Relaxed surfaces of Cu3Cl2Se (Imm2)

Miller indices refer to the conventional cell with roughly a = 3.7 Å, b = 11.6 Å, c = 5.7 Å. A slab's termination, or an adsorbate's site, needn't be the most stable one. Unless it was free, the lattice is the bulk crystal's, which may come from another functional.

A (010) slab (6 Cl, 9 Cu and 3 Se atoms), relaxed in r2SCAN:
18
Lattice="3.6513 0 0 0 5.6234 0 0 0 29.6955" pbc="T T F"
Cl 0 1.423 6.98
Cu 1.826 2.437 7.823
Cu 0 0.096 8.864
Se 1.826 4.294 9.099
Cu 1.826 2.792 10.833
Cl 0 1.355 11.07
Cl 1.826 4.142 12.88
Cu 0 5.614 12.995
Se 0 1.357 14.848
Cu 1.826 2.794 14.848
Cu 0 5.614 16.7
Cl 1.826 4.142 16.815
Cl 0 1.355 18.626
Cu 1.826 2.792 18.862
Se 1.826 4.294 20.597
Cu 0 0.096 20.832
Cu 1.826 2.437 21.873
Cl 0 1.423 22.716

A (011) slab (6 Cl, 9 Cu and 3 Se atoms), relaxed in r2SCAN with the first 6 atoms held:
18
Lattice="3.6513 0 0 1.8256 6.4418 0 0 0 27.9306" pbc="T T F"
Cu 1.826 2.887 12.129
Cl 1.826 5.238 12.472
Cu 3.651 6.004 13.742
Se 1.826 1.82 14.165
Cu 3.651 2.445 15.453
Cl 3.651 4.817 15.801
Cl 1.826 2.977 6.632
Cu 3.651 3.976 7.586
Cu 1.826 1.171 7.825
Se 3.651 5.716 9.041
Cu 3.651 0.571 9.653
Cl 3.651 2.53 10.701
Cu 1.826 5.325 17.258
Cl 3.651 1.235 17.503
Cu 1.826 1.763 18.986
Se 1.826 4.085 19.194
Cu 3.651 5.277 19.919
Cl 1.826 0.726 20.952

A (031) slab (10 Cl, 15 Cu and 5 Se atoms), relaxed in r2SCAN with the first 6 atoms held:
30
Lattice="3.6513 0 0 1.8256 10.2343 0 0 0 27.8255" pbc="T T F"
Cl 1.826 1.252 13.439
Cl 3.651 4.607 13.522
Se 1.826 8.072 13.498
Cu 1.826 5.9 14.247
Cu 3.651 9.252 14.309
Cu 3.651 2.393 14.386
Se 3.651 8.926 6.902
Cl 3.651 2.147 7.209
Cl 1.826 5.477 7.35
Cu 3.651 6.805 7.715
Cu 1.826 10.115 7.682
Cu 1.826 3.262 8.07
Cl 3.651 6.86 10.261
Cl 1.826 10.165 10.3
Se 1.826 3.412 10.386
Cu 1.826 1.199 10.993
Cu 3.651 4.662 11.089
Cu 1.826 7.982 11.197
Se 3.651 2.629 16.719
Cl 1.826 6.029 16.693
Cl 3.651 9.15 16.673
Cu 3.651 0.315 16.797
Cu 1.826 3.924 17.641
Cu 3.651 6.908 17.995
Cu 1.826 1.524 18.276
Cl 3.651 0.599 19.609
Cu 3.651 5.08 19.844
Cu 1.826 8.605 19.754
Cl 1.826 3.762 20.015
Se 3.651 7.313 20.286

A (051) slab (10 Cl, 15 Cu and 5 Se atoms), relaxed in r2SCAN with the first 12 atoms held:
30
Lattice="3.6513 0 0 1.8256 15.2063 0 0 0 24.6735" pbc="T T F"
Cu 3.651 5.18 10.532
Cl 3.651 0.472 10.735
Cu 1.826 1.889 11.173
Cl 3.651 12.381 11.357
Cu 1.826 13.695 12.044
Se 1.826 9.055 12.129
Cu 3.651 10.379 12.675
Cl 3.651 5.671 12.878
Cu 1.826 7.088 13.317
Cl 1.826 2.373 13.5
Cu 3.651 3.688 14.187
Se 1.826 14.254 14.273
Cl 3.651 1.809 7.122
Se 3.651 13.694 7.674
Cu 1.826 2.578 8.144
Cu 1.826 14.947 8.358
Cl 1.826 10.402 8.717
Cu 3.651 11.763 8.859
Cl 3.651 7.159 9.313
Cu 1.826 8.409 9.87
Se 1.826 3.863 9.99
Cu 3.651 8.583 14.363
Cu 1.826 12.077 14.818
Cu 1.826 0.353 14.925
Cl 3.651 10.822 15.245
Cl 1.826 7.661 15.697
Cu 1.826 5.427 15.921
Se 3.651 4.187 16.519
Cu 3.651 1.935 16.732
Cl 1.826 0.728 17.226
